Relaxed structures from a DFT study of interstitial H near the interface of monoclinic HfO2(001) on amorphous SiO2

They can include metastable forms and reference structures, such as a clean host or a free molecule. Learned potentials proposed many of the starting structures, and made any amorphous part.

A periodic cell (HHf100O356Si78, charge +2, net moment 1 μB), relaxed in HSE06:
535
Lattice="11.5873 11.5557 0 -11.3424 11.5557 0 0 0 26.6217" pbc="T T T"
H 2.407 3.372 0.045
O 0.635 4.058 0.017
O 0.646 15.642 0.042
O -0.998 1.813 0.078
O 2.893 8.632 0.08
O -3.516 8.842 0.112
O 7.945 8.853 0.117
O 3.434 11.312 0.073
O -0.865 13.397 0.076
O 3.026 20.246 0.087
O 1.212 6.727 0.227
O -7.977 11.468 0.206
O 1.339 18.311 0.23
O 6.264 15.688 0.301
O -1.794 5.24 0.53
O 0.588 9.3 0.484
O -3.968 11.989 0.533
O 2.886 13.84 0.505
O -8.583 14.111 0.463
O -1.721 16.795 0.542
O 0.717 20.861 0.501
O 7.542 11.777 0.603
O -6.003 7.023 0.739
Hf -5.79 11.325 0.673
Hf 5.648 11.386 0.651
O 5.522 6.83 0.787
Hf 3.572 6.798 0.94
Hf 3.675 18.334 0.935
Hf -1.464 9.002 0.97
Hf -1.339 20.555 0.976
Hf -3.612 16.087 1.091
Hf -3.721 4.463 1.234
Hf 0.89 13.783 1.202
Hf 0.654 2.155 1.259
Hf -2.242 12.352 1.35
Hf 9.194 12.307 1.394
Hf 4.831 14.733 1.379
Hf 2.394 10.097 1.543
Hf 0.123 5.577 1.588
Hf -9.067 10.092 1.576
Hf -6.699 14.75 1.614
Hf 0.283 17.139 1.593
Hf -4.629 7.959 1.674
Hf 6.827 7.979 1.663
O -3.047 14.354 1.736
O 3.737 16.461 1.748
O 3.562 4.901 1.76
O 5.798 9.673 1.835
O -10.115 11.897 1.827
O 1.3 11.864 1.764
O 8.419 14.213 1.793
O -5.582 9.731 1.884
O -0.832 7.343 2.005
O -0.711 18.891 1.995
O -5.945 12.985 2.301
O 5.576 12.985 2.347
O -3.715 6.154 2.442
O -1.379 10.709 2.372
O 10.113 10.663 2.402
O -3.589 17.642 2.406
O 0.882 3.743 2.536
O 3.275 8.326 2.548
O 1.038 15.311 2.533
O -8.188 8.347 2.564
O -0.7 1.711 2.743
O 8.597 8.625 2.71
O -2.841 8.661 2.715
O -0.559 13.3 2.704
O -5.118 15.592 2.659
O -7.611 10.924 2.811
O 3.847 10.944 2.769
O 6.429 15.561 2.817
O 1.798 17.812 2.833
O 1.633 6.253 2.857
O -1.138 5.112 3.236
O 1.231 9.733 3.249
O -3.247 12.139 3.213
O 3.671 14.405 3.219
O -0.978 16.676 3.236
O 8.241 12.086 3.267
O -7.844 14.391 3.254
O 1.357 21.286 3.262
O -5.575 7.567 3.475
O 5.902 7.571 3.468
Hf 0.324 11.565 3.639
Hf -1.976 6.966 3.718
Hf 4.825 9.337 3.738
Hf -11.15 11.535 3.689
Hf 7.254 13.829 3.681
Hf -4.186 13.87 3.657
Hf 2.751 16.164 3.7
Hf -1.831 18.505 3.712
Hf 2.545 4.644 3.757
Hf -6.625 9.322 3.761
Hf 4.085 12.6 4.023
Hf 1.746 7.942 4.133
Hf -2.809 10.312 4.081
Hf 8.651 10.276 4.104
Hf -7.396 12.548 4.084
Hf -0.474 14.903 4.146
Hf 1.893 19.475 4.145
Hf -0.638 3.35 4.177
Hf -5.15 5.67 4.179
Hf -5.043 17.251 4.168
O -4.814 10.027 4.45
O 6.64 10.018 4.434
O -9.419 12.312 4.438
O 2.047 12.343 4.39
O -2.627 3.024 4.504
O 4.305 5.369 4.45
O -2.498 14.592 4.466
O 4.444 16.94 4.479
O -0.248 7.553 4.571
O -0.117 19.115 4.562
O -0.933 10.561 5.019
O -5.482 12.895 4.984
O 5.976 12.864 5.024
O 1.286 3.63 5.112
O -3.25 5.928 5.109
O 3.632 8.243 5.14
O 10.534 10.542 5.052
O 1.428 15.195 5.093
O -3.137 17.486 5.085
O -7.817 8.257 5.161
O -0.32 1.456 5.338
O 4.371 10.714 5.332
O -0.194 13.026 5.313
O -4.75 15.342 5.303
O 2.062 6.061 5.417
O -2.518 8.393 5.364
O -7.078 10.729 5.354
O 6.718 15.332 5.381
O 2.194 17.637 5.415
O -2.388 19.934 5.364
O 1.354 8.97 5.909
O -3.19 11.325 5.882
O 8.27 11.286 5.911
O -7.757 13.583 5.907
O 3.712 13.595 5.887
O -0.853 15.929 5.94
O 1.484 20.528 5.915
O -0.981 4.372 5.961
O -5.51 6.594 6.04
O 5.948 6.589 6.015
Hf 1.575 1.727 6.314
Hf -0.624 8.618 6.349
Hf -5.172 10.953 6.303
Hf 6.269 10.959 6.291
Hf 1.713 13.29 6.28
Hf -2.865 15.615 6.327
Hf -3.002 4.05 6.358
Hf 3.921 6.357 6.38
Hf 4.052 17.907 6.387
Hf -0.493 20.173 6.352
Hf 3.1 9.653 6.744
Hf -1.442 11.979 6.703
Hf 10.008 11.966 6.729
Hf -6.03 14.313 6.707
Hf 5.431 14.301 6.72
Hf 0.754 5.062 6.818
Hf -3.769 7.346 6.795
Hf -8.364 9.65 6.766
Hf 0.893 16.616 6.791
Hf -3.647 18.906 6.787
O 2.133 11.442 7.027
O 4.362 4.532 7.124
O -4.744 9.13 7.101
O 6.708 9.12 7.087
O -9.328 11.442 7.052
O -2.383 13.795 7.104
O 9.082 13.784 7.129
O 4.489 16.085 7.139
O -0.153 6.857 7.239
O -0.027 18.408 7.229
O -0.595 10.28 7.627
O -5.145 12.607 7.629
O 6.322 12.596 7.649
O -0.469 21.827 7.649
O 1.643 3.346 7.718
O 1.769 14.902 7.702
O -2.779 17.204 7.74
O -2.901 5.651 7.762
O -7.467 7.953 7.767
O 3.996 7.952 7.751
O -6.68 10.513 7.934
O 4.779 10.512 7.92
O 0.218 12.841 7.93
O 0.097 1.281 7.953
O 2.447 5.908 8.037
O -2.114 8.19 8.031
O -4.336 15.181 7.951
O 7.138 15.174 7.991
O 2.569 17.462 8.038
O -1.994 19.741 8.025
O 2.004 9.299 8.499
O -2.535 11.633 8.491
O 8.94 11.63 8.519
O -7.059 13.991 8.523
O 4.397 13.984 8.528
O 2.127 20.852 8.51
O -0.313 4.706 8.623
O -0.19 16.259 8.602
O -4.801 7.035 8.672
O 6.658 7.031 8.655
Hf 5.664 8.806 8.939
Hf -10.38 11.109 8.893
Hf 1.084 11.113 8.871
Hf -3.439 13.429 8.887
Hf 8.028 13.425 8.912
Hf 3.321 4.205 8.982
Hf -5.8 8.805 8.953
Hf 3.447 15.761 8.981
Hf -1.243 6.514 9.084
Hf -1.11 18.063 9.068
Hf 4.819 12.149 9.288
Hf -6.651 12.155 9.287
Hf 0.153 2.89 9.393
Hf -4.369 5.206 9.444
Hf -2.096 9.835 9.361
Hf 9.377 9.821 9.373
Hf 0.279 14.447 9.369
Hf -4.25 16.762 9.428
Hf 2.483 7.553 9.463
Hf 2.613 19.101 9.468
O -4.078 9.535 9.732
O 7.387 9.533 9.723
O -8.643 11.821 9.667
O 2.822 11.816 9.654
O -1.712 13.993 9.843
O -1.834 2.438 9.867
O 0.524 7.094 9.928
O -6.252 16.448 9.852
O 5.215 16.448 9.863
O 0.649 18.646 9.925
O -0.215 10.139 10.189
O -4.762 12.407 10.237
O -0.085 21.688 10.209
O 2.021 3.184 10.311
O 6.706 12.4 10.252
O 2.141 14.74 10.298
O -2.502 5.365 10.381
O -7.035 7.74 10.388
O 4.425 7.74 10.376
O -2.381 16.925 10.366
O -6.329 10.234 10.518
O 5.135 10.231 10.505
O 0.584 12.55 10.535
O -4.012 14.849 10.508
O 7.455 14.847 10.53
O 0.462 0.992 10.56
O 2.834 5.604 10.64
O 2.958 17.162 10.639
O -1.775 7.91 10.732
O -1.65 19.469 10.722
O 2.109 8.825 11.106
O 8.974 10.943 11.142
O -2.498 10.957 11.126
O -7.029 13.183 11.062
O 4.436 13.182 11.057
O 2.236 20.378 11.11
O -0.093 15.422 11.238
O -0.214 3.865 11.258
O -4.746 6.122 11.517
Hf -9.024 12.773 11.543
Hf 2.438 12.771 11.525
O -4.626 17.673 11.493
Hf -2.253 3.628 11.592
Hf 4.709 5.923 11.63
Hf -4.408 10.467 11.609
Hf 7.061 10.461 11.605
Hf -2.128 15.177 11.571
Hf 4.833 17.477 11.639
Hf 0.109 8.24 11.722
Hf 0.237 19.795 11.72
Hf -0.708 11.533 11.829
Hf -5.219 13.762 11.79
Hf 6.246 13.756 11.799
Hf -7.609 9.466 11.907
Hf 3.854 9.468 11.897
Hf 10.761 11.525 11.855
Hf 1.552 4.595 12.049
Hf 1.672 16.149 12.036
O -8.449 11.137 12.333
O 3.02 11.14 12.325
Hf -3.069 7.042 12.425
O -3.949 8.772 12.383
O 7.511 8.757 12.37
Hf -2.939 18.587 12.392
O -6.331 15.425 12.49
O 5.132 15.421 12.491
O 1.46 6.868 12.586
O 1.585 18.423 12.587
O -0.45 9.834 12.7
O -0.321 21.378 12.716
O -1.708 13.208 12.779
O 9.759 13.205 12.793
O 2.666 14.451 12.842
O 2.55 2.899 12.86
O -4.138 12.234 12.867
O 7.328 12.23 12.875
O -7.452 7.693 12.989
O 4.01 7.696 12.981
O -3.727 14.628 13.022
O 7.739 14.626 13.035
O -2.131 4.957 13.085
O -6.018 10.523 13.095
O 5.455 10.52 13.079
O 0.822 12.213 13.138
O -2.005 16.501 13.061
O -0.992 7.074 13.191
O -10.642 12.215 13.169
O -0.865 18.617 13.171
O 3.284 5.387 13.281
O 3.405 16.939 13.279
Si 4.117 14.676 13.549
Si 2.721 6.884 13.596
O -6.55 13.175 13.599
O 4.905 13.168 13.59
Si -3.092 13.265 13.636
Si 8.373 13.261 13.644
Si -7.338 14.683 13.56
O 0.577 16.321 13.641
Si 2.844 18.435 13.599
O 0.454 4.775 13.654
Si -0.893 5.581 13.947
Si -0.773 17.125 13.93
Si -6.3 11.629 14.248
Si 5.166 11.624 14.233
O 1.615 9.837 14.265
O 1.747 21.404 14.285
O -3.419 6.948 14.396
O -3.268 18.478 14.363
Si -10.619 11.303 14.498
Si 0.844 11.299 14.464
O 2.325 7.427 15.067
O -0.66 11.034 15.054
O 10.801 11.025 15.067
O -7.539 11.113 15.099
O 3.932 11.074 15.071
O -7.428 15.088 15.077
O 4.013 15.071 15.065
O 2.451 18.983 15.069
O -3.13 13.243 15.257
O 8.332 13.246 15.264
O -5.184 11.815 15.386
O 6.269 11.829 15.379
O -1.074 5.375 15.542
Si 1.638 8.821 15.542
O -2.459 9.114 15.535
O 8.999 9.091 15.536
O -0.958 16.907 15.524
Si 1.768 20.377 15.551
O 1.651 11.986 15.708
Si -3.224 7.694 15.798
O -9.824 11.979 15.758
Si -3.095 19.213 15.771
O 0.098 8.667 15.976
Si -1.087 9.789 16.01
O 0.225 20.216 15.976
Si -0.971 21.325 16.012
Si -4.431 12.952 16.237
Si 7.021 12.966 16.231
Si -8.547 11.155 16.344
Si 2.914 11.155 16.304
O 6.793 7.872 16.413
O -5.313 14.31 16.431
O 6.138 14.323 16.42
O -4.653 7.977 16.47
Si -6.705 15.15 16.51
Si 4.745 15.164 16.491
O -8.975 9.616 16.693
O 2.479 9.625 16.679
O 4.808 5.166 16.818
O 4.919 16.743 16.762
O -2.42 6.903 16.991
O -2.294 18.436 16.976
Si -1.205 5.845 17.082
Si -1.078 17.38 17.063
O -1.232 10.339 17.503
O 10.223 10.309 17.507
O 3.69 14.558 17.54
O 0.305 18.076 17.527
O 0.178 6.539 17.558
O -7.91 11.892 17.621
O 3.544 11.916 17.565
O -7.755 14.526 17.553
O -6.856 7.734 17.681
O 4.598 7.728 17.655
O -4.12 12.352 17.702
O 7.331 12.366 17.696
Si -5.364 8.371 17.846
Si 6.101 8.352 17.771
O 6.335 9.938 17.841
Si 4.358 17.727 17.927
Si 4.229 6.172 17.953
O -5.201 9.96 18.017
O 2.652 6.007 18.149
O 2.78 17.576 18.116
O -1.447 4.686 18.231
O -1.312 16.227 18.222
Si -8.216 13.266 18.433
Si 3.219 13.279 18.385
O 1.552 1.739 18.748
Si 7.042 11.109 18.705
O 1.646 13.305 18.713
Si 1.345 17.917 18.744
Si 1.215 6.359 18.775
Si -4.412 11.149 18.778
Si -1.382 10.607 19.072
Si 10.068 10.597 19.072
O -4.777 7.707 19.218
O 6.684 7.761 19.178
O 5.008 5.725 19.298
O 5.135 17.224 19.25
O -2.969 10.729 19.394
O 8.475 10.727 19.373
O -0.566 11.943 19.436
O 10.898 11.931 19.421
O 1.321 7.708 19.638
O 1.425 19.272 19.598
Si -0.742 4.373 19.69
O 0.668 5.169 19.721
O 4.11 13.293 19.714
Si -0.597 15.939 19.681
O 0.819 16.721 19.693
O -7.32 13.329 19.767
Si 0.404 1.469 19.86
O -0.707 9.399 19.918
O 5.952 11.389 19.861
Si 0.531 13.039 19.858
O -0.608 20.952 19.937
O -0.44 2.827 19.997
O -5.399 11.559 19.99
O -0.312 14.396 20.02
Si -5.295 6.435 20.063
Si 6.191 6.508 20.058
O -4.062 5.451 20.341
O -3.902 17.1 20.326
Si 0.727 8.916 20.497
O -9.654 10.106 20.46
O 1.83 10.111 20.467
Si 0.837 20.461 20.487
Si 4.95 12.333 20.691
Si -6.516 12.389 20.799
O -1.651 4.849 20.946
O -1.495 16.466 20.928
O -10.163 12.539 21.221
O 1.323 12.551 21.208
O -5.981 6.816 21.493
O 5.544 6.905 21.506
O 5.969 13.245 21.537
Si -2.97 16.575 21.528
Si -3.119 4.99 21.564
Si -9.277 11.214 21.59
Si 2.208 11.229 21.589
O -7.671 11.509 21.553
O 3.812 11.532 21.56
O -5.642 13.281 21.835
O -3.544 15.115 22.008
O 5.355 15.737 21.975
O -6.038 15.83 22.026
O 0.67 19.996 22.039
O 0.533 8.482 22.054
O 7.88 15.128 22.152
Si 6.376 14.544 22.372
Si -5.033 14.63 22.441
Si 5.066 5.783 22.556
Si 5.166 17.239 22.556
O -3.148 6.146 22.727
O -3.041 17.659 22.765
O -9.774 10.577 23.021
O 1.72 10.599 23.03
O 3.554 5.914 23.051
O 3.672 17.369 23.093
Si 0.755 9.323 23.41
Si 0.867 20.843 23.396
O -5.465 5.8 23.859
O 6.17 14.045 23.911
O -5.381 17.463 23.912
Si -4.069 6.556 24.006
O -0.666 9.799 24.003
Si -3.938 18.142 24.03
O -0.577 21.279 23.969
O -4.952 14.399 24.071
O 1.706 4.732 24.314
O -4.333 8.122 24.267
O 7.225 8.158 24.278
O -1.227 12.245 24.322
O 10.41 12.189 24.328
O -8.232 12.838 24.297
O -0.177 2.961 24.401
O -0.081 14.524 24.395
O 1.81 16.282 24.358
Si 3.209 5.244 24.482
O -3.188 10.382 24.484
O 8.305 10.451 24.507
Si 3.334 16.74 24.55
O 1.348 8.375 24.586
O 3.635 12.984 24.575
O 1.476 19.935 24.591
O -0.764 5.465 24.762
Si 9.852 10.739 24.801
Si -1.668 10.757 24.799
O -7.252 15.451 24.808
O -0.684 17.008 24.761
Si 4.909 13.987 24.891
O 4.224 15.438 24.948
Si 0.35 4.349 25.033
Si 0.449 15.903 25.052
Si -0.282 1.596 25.214
Si -0.252 13.156 25.184
O -3.33 5.983 25.344
Si -4.182 9.375 25.283
Si 7.31 9.434 25.292
Si -5.946 14.659 25.284
O -3.257 17.501 25.392
O 3.474 6.201 25.702
O -5.52 10.151 25.712
O 5.947 10.173 25.69
O 1.237 12.614 25.672
O 3.577 17.793 25.693
Si -1.784 6.17 25.789
O -10.118 12.75 25.814
Si -1.678 17.721 25.796
Si -8.34 12.763 25.925
O -1.329 7.675 26.028
Si 2.875 12.644 25.965
O -6.561 13.304 26.05
O -1.239 19.222 26.026
Si 1.391 8.201 26.183
Si 1.537 19.783 26.187
O 9.979 10.745 26.425
O -1.542 10.777 26.428
O 5.306 13.365 26.36
O -5.254 15.369 26.607
